Relaxed structures from a DFT study of Si substituting for Mo at the coincidence interface of tetragonal MoSi2(110) with β-Si3N4(0001)

They can include metastable forms and reference structures, such as a clean host or a free molecule. Learned potentials proposed many of the starting structures, and made any amorphous part.

A periodic cell (Mo17N32Si61), relaxed in r2SCAN with the first 23 atoms held:
110
Lattice="6.7653 3.9183 0 -6.7868 3.9183 0 -1.0811 -1.0037 25.6823" pbc="T T T"
Si 0.941 5.972 0.062
Si -1.413 4.756 0.24
Mo -3.772 3.502 0.374
Si 0.759 0.897 0.512
Mo 5.305 3.437 0.501
Si 3.086 4.744 0.546
Mo 0.748 3.453 0.586
N -0.237 2.461 22.421
N 4.633 2.502 22.407
N -4.623 2.764 22.398
Si 1.504 2.248 22.485
Si 3.913 4.116 22.478
Si 1.093 5.274 22.542
N 2.167 3.876 22.606
N -2.298 1.153 23.783
N 2.047 1.276 23.806
Si -4.085 3.576 23.821
Si -1.153 2.476 23.9
N -2.33 3.887 23.904
Si -1.728 5.633 23.895
N 0.05 5.395 23.954
Si -2.576 1.001 25.525
Si 1.743 1.267 25.553
Si -2.625 4.096 2.546
Si -0.366 0.171 2.634
Si -4.867 2.802 2.621
Si 4.166 2.773 2.639
Mo -2.612 1.499 2.709
Mo 1.911 1.475 2.707
Si -0.367 2.783 2.684
Si 1.909 4.093 2.68
Mo -0.357 5.4 2.681
Si 0.808 0.825 4.877
Si -1.472 2.128 4.911
Si 3.05 2.126 4.899
Mo -3.724 3.44 4.905
Mo 0.788 3.438 4.931
Mo 5.305 3.434 4.916
Si -1.464 4.751 4.861
Si 3.053 4.751 4.875
Si 0.769 6.045 4.876
Mo -2.581 1.462 7.137
Mo 1.946 1.473 7.141
Si -4.849 2.772 7.106
Si -0.294 2.799 7.141
Si 4.198 2.784 7.131
Si -2.584 4.088 7.129
Si -0.332 0.164 7.17
Si 1.914 4.073 7.179
Mo -0.331 5.408 7.151
Si -1.439 2.152 9.267
Mo -3.688 3.441 9.267
Si 0.846 0.802 9.384
Si 3.091 2.114 9.411
Mo 0.81 3.405 9.414
Mo 5.315 3.476 9.405
Si -1.446 4.765 9.399
Si 3.057 4.763 9.399
Si 0.835 6.03 9.434
Si -0.246 0.058 11.513
Si -2.551 3.736 11.455
Mo 1.969 1.402 11.555
Mo -0.235 5.308 11.589
Si -2.507 1.09 11.689
Si 1.886 3.922 11.827
Si -0.316 2.713 12.167
Si -5.042 2.987 12.301
Si -2.494 5.931 12.394
N 2.071 3.9 13.815
Si 1.479 2.129 13.872
N -0.273 2.408 13.92
Si 0.835 5.228 13.908
N 4.431 2.557 14.046
N -4.784 2.664 13.976
Si 3.834 4.168 13.972
N -2.433 3.872 15.159
N 1.909 1.327 15.347
Si -1.337 2.486 15.269
Si -4.178 3.631 15.278
Si -1.766 5.497 15.336
N -2.396 1.078 15.367
N -0.03 5.272 15.4
Si 1.4 2.237 16.74
N -0.359 2.437 16.724
N -4.673 2.81 16.74
N 2.112 3.866 16.692
N 4.594 2.454 16.779
Si 3.871 4.07 16.771
Si 1.055 5.293 16.766
N -2.392 3.875 18.14
N -2.367 1.003 18.184
N 1.894 1.377 18.17
Si -1.34 2.447 18.164
Si -4.156 3.682 18.157
N 0.089 5.311 18.212
Si -1.673 5.494 18.189
Si 1.431 2.25 19.608
N -0.331 2.432 19.586
N 4.647 2.45 19.61
N -4.648 2.829 19.59
N 2.149 3.871 19.628
Si 3.911 4.063 19.621
Si 1.098 5.298 19.64
N -2.341 1.019 21.023
N 1.948 1.381 21.023
Si -1.3 2.45 21.038
Si -4.12 3.68 21.012
Si -1.646 5.499 21.039
N -2.358 3.877 21.066
N 0.111 5.304 21.077

A periodic cell (Mo17N32Si61), relaxed in r2SCAN with the first 23 atoms held:
110
Lattice="6.7653 3.9183 0 -6.7868 3.9183 0 -1.0811 -1.0037 25.6823" pbc="T T T"
Si 0.941 5.972 0.062
Si -1.413 4.756 0.24
Mo -3.772 3.502 0.374
Si 0.759 0.897 0.512
Mo 5.305 3.437 0.501
Si 3.086 4.744 0.546
Mo 0.748 3.453 0.586
N -0.237 2.461 22.421
N 4.633 2.502 22.407
N -4.623 2.764 22.398
Si 1.504 2.248 22.485
Si 3.913 4.116 22.478
Si 1.093 5.274 22.542
N 2.167 3.876 22.606
N -2.298 1.153 23.783
N 2.047 1.276 23.806
Si -4.085 3.576 23.821
Si -1.153 2.476 23.9
N -2.33 3.887 23.904
Si -1.728 5.633 23.895
N 0.05 5.395 23.954
Si -2.576 1.001 25.525
Si 1.743 1.267 25.553
Si -2.619 4.091 2.55
Si -0.361 0.168 2.636
Si -4.857 2.801 2.63
Si 4.174 2.77 2.64
Mo -2.606 1.496 2.723
Mo 1.918 1.471 2.711
Si -0.358 2.78 2.693
Si 1.916 4.09 2.687
Mo -0.349 5.399 2.688
Si 0.82 0.828 4.881
Si -1.458 2.124 4.928
Si 3.058 2.126 4.902
Mo -3.71 3.44 4.93
Mo 0.802 3.43 4.945
Mo 5.319 3.429 4.926
Si -1.45 4.743 4.861
Si 3.07 4.746 4.901
Si 0.786 6.037 4.877
Si -0.296 0.161 7.143
Si -4.799 2.786 7.129
Si 4.206 2.771 7.123
Mo -2.551 1.461 7.172
Mo 1.951 1.486 7.174
Si -0.291 2.785 7.176
Si -2.58 4.066 7.162
Si 1.935 4.077 7.213
Mo -0.298 5.382 7.15
Mo 5.344 3.427 9.297
Si -1.434 4.769 9.32
Si 0.839 6.063 9.318
Si 0.853 0.832 9.399
Si -1.388 2.093 9.448
Si 3.108 2.115 9.431
Mo -3.62 3.42 9.399
Si 3.105 4.723 9.445
Mo 0.824 3.509 9.526
Si -6.922 3.633 11.419
Mo -2.545 1.333 11.585
Mo 2.024 1.299 11.556
Si -2.435 3.935 11.571
Si -0.082 5.081 11.733
Si 2.215 3.777 11.833
Si 4.332 2.512 12.07
Si -0.346 1.996 12.318
Si -4.342 2.926 12.394
N 2.122 3.858 13.803
Si 1.56 2.132 13.89
N 4.591 2.604 13.857
Si 3.949 4.268 13.867
N -0.188 2.43 13.981
N -4.89 2.675 14.019
Si 0.919 5.154 13.97
N -2.448 3.866 15.118
Si -1.782 5.511 15.226
Si -1.333 2.497 15.284
Si -4.201 3.623 15.298
N -2.378 1.084 15.363
N 1.963 1.341 15.369
N -0.043 5.217 15.382
Si 1.406 2.247 16.746
N -0.354 2.444 16.735
N 4.595 2.452 16.706
N 2.111 3.876 16.681
Si 3.877 4.074 16.741
N -4.697 2.81 16.752
Si 1.039 5.285 16.767
N -2.404 3.872 18.122
Si -1.69 5.496 18.145
N -2.37 0.996 18.172
N 1.894 1.384 18.175
Si -1.346 2.444 18.165
Si -4.166 3.684 18.161
N 0.073 5.312 18.203
Si 1.425 2.254 19.61
N -0.338 2.432 19.587
N 4.637 2.446 19.584
N -4.658 2.831 19.591
N 2.139 3.875 19.622
Si 3.904 4.063 19.61
Si 1.086 5.301 19.635
N -2.345 1.016 21.018
N 1.945 1.384 21.023
Si -1.304 2.449 21.039
Si -4.125 3.681 21.012
Si -1.653 5.502 21.026
N -2.363 3.877 21.061
N 0.105 5.307 21.075

A periodic cell (Mo17N32Si61), relaxed in r2SCAN with the first 23 atoms held:
110
Lattice="6.7653 3.9183 0 -6.7868 3.9183 0 -1.0811 -1.0037 25.6823" pbc="T T T"
Si 0.941 5.972 0.062
Si -1.413 4.756 0.24
Mo -3.772 3.502 0.374
Si 0.759 0.897 0.512
Mo 5.305 3.437 0.501
Si 3.086 4.744 0.546
Mo 0.748 3.453 0.586
N -0.237 2.461 22.421
N 4.633 2.502 22.407
N -4.623 2.764 22.398
Si 1.504 2.248 22.485
Si 3.913 4.116 22.478
Si 1.093 5.274 22.542
N 2.167 3.876 22.606
N -2.298 1.153 23.783
N 2.047 1.276 23.806
Si -4.085 3.576 23.821
Si -1.153 2.476 23.9
N -2.33 3.887 23.904
Si -1.728 5.633 23.895
N 0.05 5.395 23.954
Si -2.576 1.001 25.525
Si 1.743 1.267 25.553
Si -2.593 4.063 2.547
Si -0.334 0.136 2.633
Si 4.204 2.74 2.641
Si -4.831 2.77 2.628
Mo 1.946 1.443 2.706
Mo -2.577 1.466 2.719
Si -0.329 2.748 2.696
Si 1.943 4.057 2.686
Mo -0.323 5.37 2.685
Si 0.869 0.768 4.87
Si -1.411 2.071 4.927
Si 3.107 2.07 4.895
Mo -3.664 3.385 4.914
Mo 0.85 3.376 4.94
Mo 5.369 3.376 4.928
Si -1.398 4.686 4.866
Si 3.117 4.693 4.901
Si 0.835 5.978 4.88
Mo 2.022 1.402 7.148
Si -4.758 2.692 7.114
Si 4.304 2.709 7.128
Si -2.497 4.001 7.13
Si -0.248 0.08 7.168
Mo -2.49 1.396 7.168
Si -0.223 2.704 7.175
Si 2.01 3.992 7.213
Mo -0.229 5.298 7.159
Si 0.966 0.69 9.335
Si 3.215 2.003 9.296
Mo -3.577 3.321 9.291
Mo 5.467 3.345 9.386
Si -1.324 4.617 9.389
Si 0.938 5.948 9.417
Si -1.332 2.041 9.457
Mo 0.987 3.281 9.508
Si 3.196 4.636 9.461
Si -0.225 0.11 11.532
Si -2.776 4.223 11.477
Mo -0.26 5.373 11.541
Mo -2.508 1.328 11.612
Si 1.806 1.525 11.699
Si 1.976 4.223 11.798
Si -4.702 2.748 12.106
Si 4.713 2.8 12.377
Si -0.873 3.042 12.384
N 1.931 4.016 13.757
Si 1.333 2.334 13.926
N -4.953 2.858 13.872
Si 3.716 4.384 13.932
Si 0.681 5.403 13.856
N -0.373 2.582 13.993
N 4.289 2.705 14.046
N -2.55 3.972 15.148
Si -4.303 3.728 15.219
N 1.805 1.44 15.315
Si -1.465 2.583 15.327
Si -1.9 5.606 15.308
N -2.526 1.194 15.405
N -0.147 5.396 15.369
Si 1.309 2.319 16.743
N -0.448 2.51 16.747
N -4.781 2.9 16.692
N 2.01 3.948 16.672
Si 0.951 5.379 16.731
N 4.487 2.524 16.782
Si 3.774 4.146 16.776
N 1.827 1.431 18.149
Si -4.23 3.734 18.127
N -2.465 3.924 18.133
N -2.441 1.052 18.201
Si -1.415 2.495 18.189
N 0.017 5.368 18.197
Si -1.748 5.547 18.176
Si 1.386 2.281 19.607
N -0.377 2.463 19.59
N 4.6 2.478 19.618
N -4.698 2.864 19.565
N 2.101 3.901 19.621
Si 3.864 4.092 19.629
Si 1.049 5.331 19.619
N -2.364 1.034 21.03
N 1.924 1.395 21.01
Si -4.145 3.691 20.999
Si -1.666 5.511 21.031
Si -1.322 2.464 21.051
N -2.382 3.889 21.063
N 0.092 5.319 21.075

A periodic cell (Mo17N32Si61), relaxed in r2SCAN with the first 23 atoms held:
110
Lattice="6.7653 3.9183 0 -6.7868 3.9183 0 -1.0811 -1.0037 25.6823" pbc="T T T"
Si 0.941 5.972 0.062
Si -1.413 4.756 0.24
Mo -3.772 3.502 0.374
Si 0.759 0.897 0.512
Mo 5.305 3.437 0.501
Si 3.086 4.744 0.546
Mo 0.748 3.453 0.586
N -0.237 2.461 22.421
N 4.633 2.502 22.407
N -4.623 2.764 22.398
Si 1.504 2.248 22.485
Si 3.913 4.116 22.478
Si 1.093 5.274 22.542
N 2.167 3.876 22.606
N -2.298 1.153 23.783
N 2.047 1.276 23.806
Si -4.085 3.576 23.821
Si -1.153 2.476 23.9
N -2.33 3.887 23.904
Si -1.728 5.633 23.895
N 0.05 5.395 23.954
Si -2.576 1.001 25.525
Si 1.743 1.267 25.553
Si -2.604 4.08 2.537
Si -0.346 0.158 2.627
Si -4.845 2.788 2.622
Si 4.187 2.755 2.639
Mo -2.588 1.484 2.704
Mo 1.935 1.462 2.685
Si -0.344 2.766 2.696
Si 1.934 4.076 2.677
Mo -0.336 5.389 2.651
Si -1.429 4.714 4.84
Si 0.837 0.803 4.857
Si -1.434 2.104 4.914
Si 3.08 2.11 4.885
Mo -3.692 3.418 4.887
Mo 0.822 3.411 4.903
Mo 5.344 3.399 4.894
Si 3.084 4.719 4.893
Si 0.815 6.007 4.862
Si -0.264 0.122 7.138
Mo -2.518 1.43 7.117
Mo 1.983 1.429 7.107
Si -4.795 2.731 7.096
Si 4.239 2.74 7.109
Si -0.239 2.758 7.129
Si -2.539 4.051 7.119
Mo -0.286 5.353 7.105
Si 1.936 4.018 7.322
Si 0.934 0.671 9.346
Si -1.453 2.018 9.327
Si 3.092 2.105 9.335
Mo -3.602 3.362 9.295
Mo 5.407 3.394 9.319
Si -1.41 4.741 9.34
Si 3.161 4.697 9.412
Si 0.871 5.926 9.364
Si 0.297 2.994 10.632
Mo 2.007 1.436 11.471
Si -2.676 4.1 11.512
Mo -0.205 5.281 11.534
Si -0.283 0.11 11.57
Mo -2.506 1.355 11.568
Si 2.162 3.993 11.946
Si 4.391 2.556 12.194
Si -4.911 2.969 12.237
Si -0.967 2.991 12.61
N 2.043 3.958 13.84
Si 1.44 2.212 13.864
Si 3.856 4.33 13.93
Si 0.813 5.299 13.907
N 4.443 2.675 13.973
N -4.868 2.762 13.971
N -0.273 2.541 14.094
N -2.476 3.936 15.164
N 1.878 1.396 15.337
Si -4.231 3.694 15.27
Si -1.821 5.584 15.277
N -2.436 1.153 15.412
Si -1.387 2.553 15.39
N -0.079 5.339 15.383
Si 1.374 2.289 16.746
N -4.718 2.862 16.732
N 2.069 3.92 16.7
N -0.384 2.484 16.799
N 4.548 2.498 16.76
Si 3.828 4.117 16.776
Si 1.008 5.345 16.751
N -2.424 3.902 18.149
N -2.401 1.031 18.206
N 1.875 1.413 18.17
Si -1.374 2.473 18.211
Si -4.188 3.714 18.152
N 0.054 5.35 18.206
Si -1.71 5.528 18.167
Si 1.413 2.27 19.613
N -0.349 2.448 19.613
N 4.623 2.466 19.61
N -4.672 2.85 19.585
N 2.124 3.89 19.636
Si 3.886 4.078 19.628
Si 1.073 5.32 19.63
N -2.354 1.027 21.033
N 1.94 1.39 21.023
Si -4.132 3.688 21.007
Si -1.656 5.506 21.029
Si -1.314 2.457 21.053
N -2.37 3.883 21.075
N 0.101 5.315 21.08

A periodic cell (Mo17N32Si61), relaxed in r2SCAN with the first 23 atoms held:
110
Lattice="6.7653 3.9183 0 -6.7868 3.9183 0 -1.0811 -1.0037 25.6823" pbc="T T T"
Si 0.941 5.972 0.062
Si -1.413 4.756 0.24
Mo -3.772 3.502 0.374
Si 0.759 0.897 0.512
Mo 5.305 3.437 0.501
Si 3.086 4.744 0.546
Mo 0.748 3.453 0.586
N -0.237 2.461 22.421
N 4.633 2.502 22.407
N -4.623 2.764 22.398
Si 1.504 2.248 22.485
Si 3.913 4.116 22.478
Si 1.093 5.274 22.542
N 2.167 3.876 22.606
N -2.298 1.153 23.783
N 2.047 1.276 23.806
Si -4.085 3.576 23.821
Si -1.153 2.476 23.9
N -2.33 3.887 23.904
Si -1.728 5.633 23.895
N 0.05 5.395 23.954
Si -2.576 1.001 25.525
Si 1.743 1.267 25.553
Si -2.618 4.082 2.542
Si -0.357 0.158 2.632
Si -4.859 2.786 2.621
Si 4.174 2.759 2.644
Mo -2.603 1.486 2.698
Mo 1.919 1.46 2.703
Si -0.361 2.766 2.684
Si 1.92 4.076 2.678
Mo -0.349 5.385 2.659
Si -1.456 4.723 4.848
Si 0.811 0.794 4.883
Si -1.45 2.094 4.906
Si 3.066 2.101 4.902
Mo -3.71 3.407 4.894
Mo 0.796 3.413 4.913
Mo 5.319 3.403 4.899
Si 3.067 4.714 4.87
Si 0.782 6.024 4.869
Mo -2.567 1.428 7.112
Mo 1.954 1.434 7.107
Si -4.833 2.728 7.108
Si -0.305 2.747 7.137
Si 4.243 2.757 7.137
Si -2.563 4.037 7.127
Mo -0.316 5.353 7.119
Si 1.941 4.047 7.156
Si -0.344 0.103 7.273
Si -1.394 1.985 9.344
Si 2.987 1.996 9.299
Mo -3.677 3.39 9.293
Mo 0.856 3.365 9.342
Si -1.388 4.657 9.35
Si 0.871 0.763 9.388
Si 3.056 4.736 9.363
Si 0.799 5.991 9.402
Si 4.476 2.887 10.813
Si -2.439 3.736 11.449
Mo -2.533 1.322 11.466
Mo 2.046 1.385 11.547
Si -0.187 0.038 11.566
Mo -0.326 5.322 11.558
Si 1.946 4.095 11.837
Si -0.382 2.454 12.201
Si -4.673 2.782 12.191
Si -2.576 5.59 12.773
N 2.044 3.943 13.781
Si 1.491 2.209 13.882
Si 3.871 4.276 13.851
Si 0.793 5.303 13.902
N -0.245 2.484 13.951
N -4.856 2.737 13.955
N 4.41 2.625 14.158
N -2.453 3.927 15.144
N -2.407 1.121 15.345
N 1.9 1.37 15.344
Si -1.353 2.522 15.269
Si -4.217 3.663 15.257
N -0.046 5.309 15.415
Si -1.774 5.55 15.409
Si 1.389 2.273 16.736
N -0.372 2.476 16.728
N -4.686 2.845 16.733
N 2.104 3.899 16.686
Si 3.864 4.115 16.746
N 4.588 2.497 16.833
Si 1.051 5.322 16.765
Si -4.164 3.709 18.149
N -2.398 3.903 18.144
N -2.38 1.033 18.183
N 1.884 1.402 18.166
Si -1.349 2.471 18.165
N 0.088 5.332 18.218
Si -1.674 5.521 18.213
Si 1.426 2.266 19.607
N -0.337 2.448 19.589
N 4.647 2.469 19.631
N -4.65 2.847 19.586
N 2.147 3.885 19.632
Si 3.908 4.082 19.616
Si 1.099 5.314 19.639
N -2.345 1.028 21.028
N 1.945 1.389 21.023
Si -1.303 2.457 21.037
Si -4.122 3.689 21.009
Si -1.644 5.505 21.041
N -2.359 3.884 21.073
N 0.112 5.31 21.081

A periodic cell (Mo17N32Si61), relaxed in r2SCAN with the first 23 atoms held:
110
Lattice="6.7653 3.9183 0 -6.7868 3.9183 0 -1.0811 -1.0037 25.6823" pbc="T T T"
Si 0.941 5.972 0.062
Si -1.413 4.756 0.24
Mo -3.772 3.502 0.374
Si 0.759 0.897 0.512
Mo 5.305 3.437 0.501
Si 3.086 4.744 0.546
Mo 0.748 3.453 0.586
N -0.237 2.461 22.421
N 4.633 2.502 22.407
N -4.623 2.764 22.398
Si 1.504 2.248 22.485
Si 3.913 4.116 22.478
Si 1.093 5.274 22.542
N 2.167 3.876 22.606
N -2.298 1.153 23.783
N 2.047 1.276 23.806
Si -4.085 3.576 23.821
Si -1.153 2.476 23.9
N -2.33 3.887 23.904
Si -1.728 5.633 23.895
N 0.05 5.395 23.954
Si -2.576 1.001 25.525
Si 1.743 1.267 25.553
Si -2.622 4.083 2.545
Si -0.364 0.158 2.632
Si -4.861 2.791 2.626
Si 4.168 2.762 2.635
Mo -2.607 1.485 2.705
Mo 1.913 1.465 2.699
Si -0.364 2.769 2.684
Si 1.912 4.08 2.68
Mo -0.354 5.388 2.684
Si 0.811 0.8 4.863
Si -1.471 2.115 4.911
Si 3.058 2.101 4.886
Mo -3.718 3.419 4.898
Mo 0.795 3.407 4.93
Mo 5.304 3.423 4.917
Si -1.467 4.723 4.868
Si 3.054 4.734 4.874
Si 0.776 6.022 4.884
Si -0.316 0.133 7.147
Mo 1.947 1.437 7.131
Si -0.312 2.748 7.144
Si -4.802 2.771 7.108
Si 4.194 2.751 7.115
Mo -0.33 5.361 7.124
Mo -2.581 1.446 7.153
Si -2.625 4.031 7.21
Si 1.933 4.053 7.165
Si 0.813 0.833 9.338
Mo 0.822 3.393 9.347
Mo 5.358 3.384 9.341
Si 0.682 5.907 9.306
Si 3.097 2.042 9.36
Si -1.473 2.105 9.38
Si 3.112 4.599 9.398
Si -1.412 4.7 9.414
Si -4.43 2.929 10.566
Si -0.473 0.288 11.498
Mo 1.969 1.369 11.509
Mo -2.664 1.446 11.559
Si -2.429 4.035 11.552
Mo -0.156 5.415 11.589
Si 2.022 3.857 11.826
Si 4.309 2.427 12.193
Si -0.451 2.755 12.238
Si -5.427 3.288 12.656
N 2.125 3.897 13.837
Si 1.524 2.163 13.878
Si 3.921 4.262 13.909
Si 0.915 5.196 13.937
N -0.197 2.492 13.969
N 4.504 2.624 13.956
N -4.772 2.687 14.088
N -2.4 3.909 15.162
Si -1.301 2.53 15.29
Si -4.131 3.666 15.344
Si -1.749 5.548 15.269
N -2.359 1.123 15.366
N 1.956 1.361 15.355
N -0.012 5.284 15.388
Si 1.43 2.273 16.747
N -0.329 2.466 16.744
N 4.615 2.484 16.74
N 2.133 3.903 16.691
N -4.653 2.836 16.778
Si 3.897 4.104 16.75
Si 1.066 5.322 16.767
N -2.378 3.896 18.143
N -2.351 1.021 18.183
N 1.916 1.405 18.178
Si -1.325 2.466 18.171
Si -4.141 3.706 18.183
N 0.096 5.336 18.207
Si -1.665 5.52 18.162
Si 1.44 2.269 19.614
N -0.323 2.446 19.596
N 4.652 2.463 19.598
N -4.643 2.845 19.602
N 2.154 3.889 19.63
Si 3.918 4.078 19.613
Si 1.101 5.315 19.638
N -2.338 1.024 21.026
N 1.954 1.391 21.027
Si -1.299 2.456 21.039
Si -4.116 3.69 21.02
Si -1.645 5.508 21.028
N -2.356 3.884 21.07
N 0.112 5.312 21.076

A periodic cell (Mo17N32Si61), relaxed in r2SCAN with the first 23 atoms held:
110
Lattice="6.7653 3.9183 0 -6.7868 3.9183 0 -1.0811 -1.0037 25.6823" pbc="T T T"
Si 0.941 5.972 0.062
Si -1.413 4.756 0.24
Mo -3.772 3.502 0.374
Si 0.759 0.897 0.512
Mo 5.305 3.437 0.501
Si 3.086 4.744 0.546
Mo 0.748 3.453 0.586
N -0.237 2.461 22.421
N 4.633 2.502 22.407
N -4.623 2.764 22.398
Si 1.504 2.248 22.485
Si 3.913 4.116 22.478
Si 1.093 5.274 22.542
N 2.167 3.876 22.606
N -2.298 1.153 23.783
N 2.047 1.276 23.806
Si -4.085 3.576 23.821
Si -1.153 2.476 23.9
N -2.33 3.887 23.904
Si -1.728 5.633 23.895
N 0.05 5.395 23.954
Si -2.576 1.001 25.525
Si 1.743 1.267 25.553
Si -2.626 4.103 2.541
Si -0.368 0.179 2.628
Si -4.869 2.81 2.616
Si 4.164 2.781 2.631
Mo -2.613 1.508 2.701
Mo 1.911 1.484 2.696
Si -0.371 2.791 2.676
Si 1.907 4.102 2.675
Mo -0.358 5.408 2.672
Si 0.804 0.841 4.859
Si -1.475 2.144 4.898
Si 3.047 2.14 4.883
Mo 5.302 3.448 4.9
Mo -3.727 3.455 4.893
Mo 0.784 3.451 4.918
Si -1.467 4.764 4.851
Si 3.05 4.767 4.864
Si 0.767 6.059 4.867
Si -0.333 0.189 7.134
Mo -2.586 1.488 7.118
Mo 1.943 1.486 7.117
Si -4.846 2.794 7.098
Si -0.31 2.815 7.133
Si 4.193 2.805 7.108
Si -2.592 4.104 7.127
Mo -0.337 5.427 7.135
Si 1.906 4.091 7.156
Si 0.845 0.834 9.347
Si -1.455 2.167 9.291
Mo -3.693 3.454 9.3
Si 3.068 2.144 9.35
Mo 0.791 3.429 9.367
Mo 5.315 3.494 9.359
Si -1.442 4.815 9.393
Si 3.052 4.801 9.35
Si 0.828 6.057 9.413
Si -2.463 3.812 11.404
Si -0.234 0.174 11.468
Mo 1.956 1.474 11.527
Si 4.069 4.165 11.564
Mo -0.235 5.411 11.585
Si 1.702 3.974 11.828
Si -0.439 2.681 12.171
Si -5.063 3.063 12.286
Si -2.487 5.881 12.526
N 2.01 3.894 13.835
Si 1.43 2.129 13.868
N -0.318 2.39 13.918
Si 0.82 5.268 13.908
N -4.774 2.684 13.952
Si 3.776 4.066 13.991
N 4.364 2.473 14.171
N -2.445 3.836 15.203
N -2.421 1.034 15.343
N 1.869 1.309 15.338
Si -1.367 2.443 15.274
Si -4.193 3.625 15.283
N -0.032 5.273 15.412
Si -1.771 5.446 15.414
Si 1.381 2.216 16.738
N -0.378 2.41 16.723
N -4.681 2.793 16.743
N 2.101 3.842 16.702
N 4.587 2.43 16.829
Si 3.86 4.042 16.777
Si 1.052 5.274 16.776
N -2.378 0.99 18.182
N 1.884 1.36 18.169
Si -1.349 2.431 18.169
Si -4.162 3.668 18.16
N -2.397 3.86 18.159
N 0.087 5.291 18.224
Si -1.675 5.477 18.224
Si 1.428 2.239 19.608
N -0.334 2.42 19.586
N 4.647 2.443 19.631
N -4.65 2.818 19.595
N 2.148 3.858 19.633
Si 3.907 4.054 19.625
Si 1.099 5.286 19.647
N -2.343 1.017 21.023
N 1.946 1.376 21.024
Si -1.301 2.446 21.04
Si -4.12 3.676 21.013
N -2.358 3.872 21.072
N 0.11 5.296 21.082
Si -1.645 5.492 21.05

A slab (Mo17N32Si61), relaxed in r2SCAN with the first 23 atoms held:
110
Lattice="6.7653 3.9183 0 -6.7868 3.9183 0 0 0 36.77" pbc="T T F"
N -0.237 2.461 15.292
N -4.623 2.764 15.269
Si 3.913 4.116 15.349
N -2.154 6.42 15.278
Si 1.504 2.248 15.356
Si 1.093 5.274 15.412
N 2.167 3.876 15.477
N 2.047 1.276 16.677
Si -4.085 3.576 16.692
N 4.467 5.071 16.654
Si -1.153 2.476 16.771
N -2.33 3.887 16.775
N 0.05 5.395 16.824
Si -1.728 5.633 16.766
Si 1.743 1.267 18.424
Si 4.189 4.919 18.395
Si -0.14 4.968 18.615
Si -2.494 3.752 18.793
Mo 1.912 6.416 18.927
Mo -0.333 2.449 19.139
Si 2.005 3.74 19.099
Si 6.443 3.812 19.066
Mo -2.563 6.351 19.054
N 2.169 3.866 6.499
N -0.301 2.464 6.699
N -4.591 2.793 6.7
N -2.161 6.348 6.704
Si 1.282 2.416 6.936
Si 3.868 3.821 6.937
Si 1.354 5.357 6.942
Si -1.312 2.446 8.046
Si -4.104 3.681 8.045
Si -1.639 5.479 8.049
N 1.976 1.415 8.138
N -2.352 3.869 8.074
N 4.382 4.924 8.138
N 0.143 5.257 8.146
N 2.169 3.866 9.544
Si 1.424 2.24 9.604
N -0.336 2.397 9.563
N -4.633 2.861 9.564
Si 3.951 4.034 9.605
Si 1.13 5.324 9.615
N -2.082 6.351 9.566
N 1.94 1.386 11.025
Si -1.308 2.441 11.002
Si -4.111 3.686 10.998
N -2.352 3.87 11.017
N 4.431 4.909 11.023
N 0.135 5.307 11.041
Si -1.632 5.486 11.004
N -0.31 2.424 12.444
N -4.625 2.833 12.441
N -2.109 6.363 12.444
Si 1.453 2.251 12.467
N 2.172 3.87 12.489
Si 3.936 4.058 12.466
Si 1.123 5.301 12.491
N 1.958 1.383 13.893
Si -1.289 2.448 13.892
Si -4.109 3.679 13.872
N -2.347 3.876 13.938
N 4.435 4.931 13.885
N 0.124 5.307 13.933
Si -1.637 5.502 13.889
Si -3.731 3.091 21.124
Si -1.47 1.788 21.245
Si 3.065 1.776 21.197
Si 5.291 3.086 21.203
Si 0.795 5.721 21.197
Mo 0.802 0.47 21.299
Si 0.798 3.095 21.254
Mo -1.467 4.4 21.29
Mo 3.041 4.413 21.309
Si 1.929 1.133 23.481
Mo -0.33 2.438 23.549
Mo 4.184 2.445 23.544
Si -2.58 3.755 23.452
Si 1.937 3.762 23.471
Si 6.455 3.752 23.454
Si -0.35 5.045 23.475
Si 4.171 5.055 23.507
Mo 1.921 6.364 23.537
Si 3.081 1.801 25.738
Si -3.723 3.093 25.741
Si 5.301 3.086 25.736
Si 0.801 5.713 25.743
Mo 0.807 0.486 25.782
Si -1.448 1.797 25.757
Si 0.794 3.096 25.754
Mo -1.453 4.39 25.81
Mo 3.048 4.417 25.816
Si 1.96 1.151 27.922
Si 6.42 3.734 27.924
Mo 4.189 2.443 28.038
Mo -0.312 2.416 28.075
Si -2.569 3.751 28.055
Si 1.938 3.768 28.061
Si -0.346 5.038 28.054
Si 4.162 5.055 28.059
Mo 1.906 6.388 28.068
Si 0.797 0.5 30.036
Mo -1.471 4.417 30.214
Mo 3.061 4.393 30.219
Si 3.102 1.816 30.296
Si -1.485 1.892 30.342
Si -3.687 3 30.328
Si 5.272 3.072 30.297
Si 0.727 3.18 30.337
Si 0.864 5.642 30.327
